Relaxed structures from a DFT study of these cases:
- the reaction Cd* + F* + Hhfac(g) → Cd(hfac)* + HF(g) at a top Cd atom (originally bonded to 7 F) on CdF2(111)
- the reaction Cd(hfac)* + F* → Cd vacancy + CdF(hfac)(g) at a top Cd atom (originally bonded to 7 F) on CdF2(111)
- the reaction Cd* + 2 F* → Cd vacancy + CdF2(g) at a top Cd atom (originally bonded to 7 F) on CdF2(111)
- the reaction Cd* + 2 F* + Hhfac(g) → Cd vacancy + CdF(hfac)(g) + HF(g) at a top Cd atom (originally bonded to 7 F) on CdF2(111)
- the etch reaction CdF2(s) + Hhfac(g) → CdF(hfac)(g) + HF(g) of bulk CdF2 (Fm-3m)
- a top Cd atom (originally bonded to 7 F) carrying 1 hfac (the surface has 1 F fewer) on CdF2(111)

They can include metastable forms and reference structures, such as a clean host or a free molecule. Learned potentials proposed many of the starting structures, and made any amorphous part.

A slab (C5Cd36F77HO2), relaxed in r2SCAN+rVV10 with the first 24 atoms held:
121
Lattice="13.1402 0 0 6.5701 11.3798 0 0 0 27.5" pbc="T T F"
F 0 -0.001 6.001
F 6.57 0 6.001
F 3.285 1.897 6.001
F 9.856 1.896 6
F 6.569 3.794 6.001
F 13.14 3.795 6.001
F 3.284 5.689 6.001
F 9.854 5.689 6.001
F 6.571 7.588 6.001
F 13.14 7.586 6.001
F 9.855 9.484 6
F 16.425 9.484 6.001
Cd 2.191 0 6.79
Cd 8.761 0 6.79
Cd 5.476 1.897 6.79
Cd 12.045 1.897 6.79
Cd 2.19 3.793 6.79
Cd 8.761 3.793 6.791
Cd 5.476 5.689 6.791
Cd 12.046 5.69 6.79
Cd 8.76 7.586 6.79
Cd 15.331 7.586 6.79
Cd 5.476 9.483 6.79
Cd 12.046 9.483 6.789
F 10.953 0.001 7.559
F 7.663 1.898 7.558
F 14.241 1.913 7.578
F 4.363 3.797 7.579
F 10.934 3.792 7.572
F 7.663 5.688 7.559
F 14.245 5.674 7.576
F 4.39 7.6 7.571
F 10.952 7.581 7.559
F 7.667 9.487 7.559
F 14.239 9.478 7.56
F 10.956 11.37 7.562
F 2.18 0.018 9.105
F 8.761 0.003 9.101
F 5.466 1.915 9.105
F 12.051 1.897 9.113
F 8.705 3.792 9.128
F 5.473 5.685 9.114
F 12.073 5.676 9.112
F 8.757 7.587 9.102
F 15.33 7.555 9.113
F 12.069 9.443 9.114
F 5.503 9.53 9.127
F 15.326 3.8 9.168
Cd 10.948 0.012 9.885
Cd 7.645 1.896 9.885
Cd 14.243 1.92 9.927
Cd 4.357 3.798 9.927
Cd 10.928 3.791 9.88
Cd 7.657 5.698 9.885
Cd 4.393 7.605 9.88
Cd 10.958 7.569 9.877
Cd 7.676 9.5 9.885
Cd 14.248 9.468 9.878
Cd 10.964 11.356 9.855
Cd 14.248 5.667 9.952
F 6.566 0.006 10.622
F 9.84 1.904 10.649
F 9.875 5.685 10.627
F 6.571 7.604 10.649
F 9.853 9.489 10.62
F 16.42 9.464 10.627
F 13.184 0.082 10.732
F 3.307 1.86 10.658
F 6.476 3.797 10.733
F 13.098 3.77 10.705
F 3.327 5.715 10.705
F 13.175 7.527 10.71
F 7.641 1.886 12.194
F 10.858 3.798 12.215
F 7.723 5.708 12.154
F 10.93 7.616 12.161
F 17.563 7.669 12.215
F 7.689 9.497 12.193
F 14.222 9.515 12.162
F 10.998 11.295 12.175
F 17.476 11.338 12.156
F 14.32 5.543 12.337
F 1.233 2.061 12.377
F 4.17 3.756 12.38
Cd 0.011 0.006 13.015
Cd 3.376 1.739 12.961
Cd 9.8 1.879 12.99
Cd 6.559 3.788 13.015
Cd 12.956 3.777 13.014
Cd 9.819 5.705 12.997
Cd 3.392 5.841 13.013
Cd 6.614 7.625 12.989
Cd 13.14 7.587 13
Cd 9.874 9.446 12.983
Cd 16.431 9.521 12.998
Cd 13.162 11.345 12.984
F 11.953 1.772 13.672
F 5.631 5.709 13.674
F 11.961 5.807 13.727
F 15.27 7.717 13.729
F 8.745 0.004 13.791
F 5.489 1.845 13.761
F 8.702 3.781 13.776
F 8.766 7.6 13.791
F 5.517 9.528 13.776
F 12.056 9.467 13.789
F 8.796 11.342 13.76
O 13.791 3.743 15.031
O 3.015 5.115 15.036
F 11.204 3.9 15.594
F 17.291 7.447 15.585
C 13.471 4.599 15.889
C 15.567 5.819 15.889
C 14.287 5.608 16.404
C 12.04 4.493 16.463
C 16.361 7.018 16.456
F 11.517 5.686 16.782
F 15.578 8.062 16.765
H 13.895 6.279 17.153
F 12.057 3.744 17.578
F 3.863 6.645 17.576

A slab (C5Cd36F77HO2), relaxed in r2SCAN+rVV10 with the first 24 atoms held:
121
Lattice="13.1402 0 0 6.5701 11.3798 0 0 0 27.5" pbc="T T F"
F 0 -0.001 6.001
F 6.57 0 6.001
F 3.285 1.897 6.001
F 9.856 1.896 6
F 6.569 3.794 6.001
F 13.14 3.795 6.001
F 3.284 5.689 6.001
F 9.854 5.689 6.001
F 6.571 7.588 6.001
F 13.14 7.586 6.001
F 9.855 9.484 6
F 16.425 9.484 6.001
Cd 2.191 0 6.79
Cd 8.761 0 6.79
Cd 5.476 1.897 6.79
Cd 12.045 1.897 6.79
Cd 2.19 3.793 6.79
Cd 8.761 3.793 6.791
Cd 5.476 5.689 6.791
Cd 12.046 5.69 6.79
Cd 8.76 7.586 6.79
Cd 15.331 7.586 6.79
Cd 5.476 9.483 6.79
Cd 12.046 9.483 6.789
F 10.957 0.009 7.563
F 1.099 1.902 7.56
F 7.668 1.89 7.557
F 4.386 3.786 7.573
F 10.953 3.797 7.559
F 7.662 5.692 7.561
F 14.247 5.703 7.574
F 10.931 7.587 7.571
F 17.505 7.583 7.58
F 7.664 9.481 7.558
F 14.24 9.472 7.577
F 10.955 11.376 7.56
F 5.493 1.869 9.119
F 12.07 1.933 9.115
F 8.753 3.792 9.101
F 15.333 3.821 9.117
F 5.47 5.697 9.118
F 12.078 5.702 9.106
F 8.699 7.587 9.135
F 5.471 9.464 9.106
F 12.052 9.473 9.114
F 8.761 11.375 9.1
F 15.329 11.364 9.113
F 15.326 7.584 9.16
Cd 10.968 0.02 9.857
Cd 1.108 1.91 9.878
Cd 7.673 1.882 9.881
Cd 4.386 3.784 9.891
Cd 10.963 3.811 9.875
Cd 7.653 5.686 9.888
Cd 14.254 5.71 9.942
Cd 10.935 7.585 9.877
Cd 17.492 7.574 9.936
Cd 7.641 9.478 9.889
Cd 14.238 9.471 9.921
Cd 10.949 11.369 9.882
F 3.281 1.901 10.629
F 9.86 1.906 10.626
F 6.567 3.778 10.649
F 9.883 5.687 10.611
F 9.84 9.475 10.643
F 6.576 11.376 10.626
F 13.178 3.852 10.707
F 3.315 5.675 10.725
F 13.113 7.59 10.71
F 16.46 9.503 10.661
F 13.158 11.333 10.701
F 6.455 7.584 10.762
F 7.748 5.682 12.147
F 4.348 0.016 12.171
F 11.002 0.084 12.163
F 1.085 1.879 12.17
F 7.688 1.873 12.19
F 4.395 3.711 12.221
F 10.959 3.79 12.178
F 10.87 7.57 12.197
F 7.642 9.484 12.2
F 14.308 5.8 12.347
F 14.319 9.423 12.287
F 17.264 7.609 12.444
Cd 0.021 0.035 12.978
Cd 3.289 1.853 12.983
Cd 9.887 1.939 12.971
Cd 6.619 3.741 12.965
Cd 13.15 3.807 13.009
Cd 9.831 5.675 12.98
Cd 12.975 7.588 13.022
Cd 9.796 9.491 12.973
Cd 16.487 9.633 12.957
Cd 13.149 11.357 13.012
Cd 3.335 5.542 13.077
Cd 6.561 7.59 13.052
F 5.643 5.635 13.599
F 8.835 0.05 13.744
F 11.943 9.531 13.677
F 18.619 9.551 13.746
F 5.515 1.841 13.775
F 12.065 1.926 13.79
F 2.153 3.673 13.764
F 8.778 3.775 13.778
F 11.975 5.641 13.767
F 8.729 7.598 13.791
F 8.744 11.377 13.785
O 14.596 7.785 14.528
O 3.556 6.1 15.208
C 14.911 8.319 15.624
F 13.711 10.39 15.603
F 6.129 7.532 15.756
C 16.958 7.055 15.953
C 16.126 8.143 16.278
F 12.668 8.608 16.283
C 13.852 9.227 16.281
C 5.212 7 16.617
F 5.587 5.754 16.876
H 16.379 8.768 17.12
F 14.157 9.549 17.54
F 5.291 7.712 17.747

A slab (C5Cd36F77HO2), relaxed in r2SCAN+rVV10 with the first 24 atoms held:
121
Lattice="13.1402 0 0 6.5701 11.3798 0 0 0 27.5" pbc="T T F"
F 0 -0.001 6.001
F 6.57 0 6.001
F 3.285 1.897 6.001
F 9.856 1.896 6
F 6.569 3.794 6.001
F 13.14 3.795 6.001
F 3.284 5.689 6.001
F 9.854 5.689 6.001
F 6.571 7.588 6.001
F 13.14 7.586 6.001
F 9.855 9.484 6
F 16.425 9.484 6.001
Cd 2.191 0 6.79
Cd 8.761 0 6.79
Cd 5.476 1.897 6.79
Cd 12.045 1.897 6.79
Cd 2.19 3.793 6.79
Cd 8.761 3.793 6.791
Cd 5.476 5.689 6.791
Cd 12.046 5.69 6.79
Cd 8.76 7.586 6.79
Cd 15.331 7.586 6.79
Cd 5.476 9.483 6.79
Cd 12.046 9.483 6.789
F 4.383 0.001 7.562
F 10.951 0.005 7.558
F 1.098 1.899 7.559
F 7.666 1.895 7.561
F 4.388 3.782 7.582
F 10.949 3.799 7.56
F 7.665 5.692 7.561
F 14.246 5.697 7.569
F 10.936 7.589 7.572
F 17.506 7.579 7.575
F 7.666 9.485 7.559
F 14.24 9.472 7.576
F 2.198 -0.001 9.108
F 5.499 1.865 9.135
F 12.055 1.916 9.104
F 8.75 3.792 9.109
F 15.335 3.811 9.118
F 5.473 5.696 9.118
F 12.078 5.704 9.106
F 8.715 7.59 9.13
F 15.329 7.579 9.148
F 12.052 9.488 9.113
F 18.6 9.459 9.101
F 15.321 11.373 9.112
Cd 10.957 0.016 9.856
Cd 1.105 1.899 9.873
Cd 7.668 1.889 9.893
Cd 4.382 3.797 9.914
Cd 10.956 3.807 9.871
Cd 7.657 5.687 9.884
Cd 14.253 5.695 9.925
Cd 10.949 7.59 9.884
Cd 17.489 7.571 9.934
Cd 7.646 9.481 9.877
Cd 14.243 9.463 9.916
Cd 10.955 11.376 9.891
F 9.856 1.905 10.639
F 9.89 5.697 10.617
F 6.559 11.357 10.616
F 3.293 1.914 10.65
F 6.556 3.79 10.67
F 13.148 3.811 10.67
F 3.314 5.679 10.732
F 6.478 7.593 10.722
F 13.126 7.609 10.696
F 9.849 9.476 10.651
F 16.441 9.511 10.658
F 13.183 11.311 10.728
F 1.07 1.836 12.145
F 7.751 5.696 12.144
F 4.359 0.023 12.181
F 10.989 0.07 12.176
F 7.674 1.903 12.2
F 10.941 3.801 12.186
F 14.259 5.738 12.247
F 10.923 7.579 12.215
F 7.656 9.493 12.194
F 4.383 3.768 12.271
F 17.297 7.618 12.392
F 14.352 9.343 12.353
Cd 0.019 0.025 12.975
Cd 3.283 1.875 12.994
Cd 9.862 1.943 12.977
Cd 6.589 3.789 12.996
Cd 13.114 3.78 12.973
Cd 9.846 5.695 12.981
Cd 6.588 7.615 12.995
Cd 13.067 7.555 13.03
Cd 9.836 9.497 12.971
Cd 16.496 9.623 12.963
Cd 13.153 11.376 13.013
Cd 3.287 5.597 13.133
F 8.796 0.05 13.747
F 15.199 3.636 13.721
F 5.662 5.74 13.652
F 12.013 9.534 13.677
F 5.507 1.859 13.775
F 12.036 1.909 13.782
F 8.763 3.801 13.784
F 12.004 5.656 13.779
F 8.755 7.616 13.783
F 18.628 9.532 13.769
F 8.757 11.372 13.785
O 15.071 7.218 14.378
O 3.752 5.024 15.285
F 14.272 9.553 15.535
C 15.023 7.316 15.656
F 12.778 7.987 15.769
C 14.023 8.372 16.135
C 3.417 5.508 16.366
C 15.697 6.605 16.62
F 4.805 3.823 17.321
F 14.012 8.575 17.449
C 3.987 4.821 17.63
H 15.521 6.868 17.652
F 2.989 4.331 18.388
F 4.665 5.708 18.381

A slab (C5Cd36F77HO2), relaxed in r2SCAN+rVV10 with the first 24 atoms held:
121
Lattice="13.1402 0 0 6.5701 11.3798 0 0 0 27.5" pbc="T T F"
F 0 -0.001 6.001
F 6.57 0 6.001
F 3.285 1.897 6.001
F 9.856 1.896 6
F 6.569 3.794 6.001
F 13.14 3.795 6.001
F 3.284 5.689 6.001
F 9.854 5.689 6.001
F 6.571 7.588 6.001
F 13.14 7.586 6.001
F 9.855 9.484 6
F 16.425 9.484 6.001
Cd 2.191 0 6.79
Cd 8.761 0 6.79
Cd 5.476 1.897 6.79
Cd 12.045 1.897 6.79
Cd 2.19 3.793 6.79
Cd 8.761 3.793 6.791
Cd 5.476 5.689 6.791
Cd 12.046 5.69 6.79
Cd 8.76 7.586 6.79
Cd 15.331 7.586 6.79
Cd 5.476 9.483 6.79
Cd 12.046 9.483 6.789
F 4.386 0.002 7.559
F 10.952 0 7.559
F 7.676 1.886 7.572
F 14.236 1.901 7.559
F 4.381 3.806 7.569
F 10.949 3.796 7.563
F 7.654 5.688 7.577
F 14.222 5.691 7.582
F 4.382 7.57 7.575
F 10.948 7.585 7.561
F 7.671 9.487 7.558
F 14.238 9.483 7.56
F 2.203 0.019 9.105
F 5.473 1.933 9.105
F 12.04 1.903 9.107
F 2.204 3.807 9.117
F 8.761 3.802 9.116
F 5.471 5.684 9.148
F 12.007 5.694 9.135
F 8.759 7.575 9.113
F 15.338 7.587 9.118
F 5.463 9.457 9.101
F 12.051 9.474 9.107
F 15.356 11.342 9.13
Cd 4.391 0.013 9.87
Cd 7.67 1.897 9.885
Cd 14.233 1.906 9.872
Cd 4.377 3.811 9.924
Cd 10.945 3.795 9.89
Cd 7.645 5.686 9.918
Cd 14.238 5.694 9.915
Cd 4.383 7.551 9.933
Cd 10.943 7.585 9.891
Cd 7.676 9.498 9.856
Cd 14.237 9.475 9.883
Cd 17.528 11.362 9.877
F 6.559 0.035 10.617
F 9.864 9.488 10.637
F 19.695 11.36 10.616
F 3.298 1.913 10.669
F 9.853 1.887 10.651
F 6.595 3.792 10.699
F 13.152 3.807 10.65
F 9.776 5.692 10.727
F 16.405 5.709 10.732
F 6.586 7.614 10.659
F 13.145 7.574 10.669
F 16.478 9.406 10.722
F 14.198 1.843 12.144
F 14.197 9.562 12.142
F 7.673 1.87 12.216
F 4.408 3.836 12.249
F 10.981 3.787 12.181
F 10.951 7.598 12.199
F 7.708 9.554 12.173
F 10.961 11.376 12.185
F 17.533 11.376 12.195
F 14.214 5.68 12.269
F 7.489 5.721 12.354
F 4.52 7.408 12.396
Cd 13.153 0.029 12.974
Cd 3.286 1.867 12.974
Cd 9.877 1.887 12.973
Cd 6.579 3.713 13.034
Cd 13.122 3.781 12.993
Cd 9.845 5.699 13.013
Cd 13.128 7.601 12.996
Cd 6.658 7.72 12.961
Cd 9.893 9.513 12.976
Cd 16.441 9.513 12.994
Cd 13.15 11.374 12.982
Cd 16.347 5.642 13.13
F 2.115 3.602 13.722
F 8.822 3.79 13.68
F 8.786 7.645 13.746
F 15.279 7.776 13.65
F 8.788 0.01 13.783
F 5.467 1.841 13.78
F 12.041 1.89 13.783
F 11.997 5.699 13.775
F 5.514 9.519 13.768
F 12.051 9.49 13.784
F 8.776 11.378 13.783
O 5.292 5.272 14.378
O 15.629 5.774 15.282
F 7.722 5.772 15.526
C 5.408 5.314 15.653
F 7.104 3.7 15.783
C 6.821 4.975 16.136
C 16.224 5.783 16.36
C 4.463 5.588 16.614
F 14.09 6.264 17.303
F 7.004 5.081 17.448
H 4.786 5.606 17.644
C 15.353 6.005 17.62
F 15.826 7.035 18.346
F 15.377 4.913 18.405

A molecule (C5CdF7HO2), relaxed in r2SCAN+rVV10:
16
C5CdF7HO2
Cd -0.889 0.509 2.663
F -1.489 0.852 4.483
O 0.994 0.22 1.656
C 1.153 -0.002 0.427
C 2.637 -0.163 0.042
F 3.304 0.959 0.336
F 3.181 -1.167 0.74
F 2.813 -0.42 -1.26
C 0.192 -0.112 -0.578
C -1.177 0.018 -0.353
C -2.133 -0.126 -1.554
F -1.492 -0.355 -2.706
F -2.977 -1.143 -1.341
F -2.854 0.992 -1.696
O -1.788 0.243 0.725
H 0.527 -0.307 -1.583
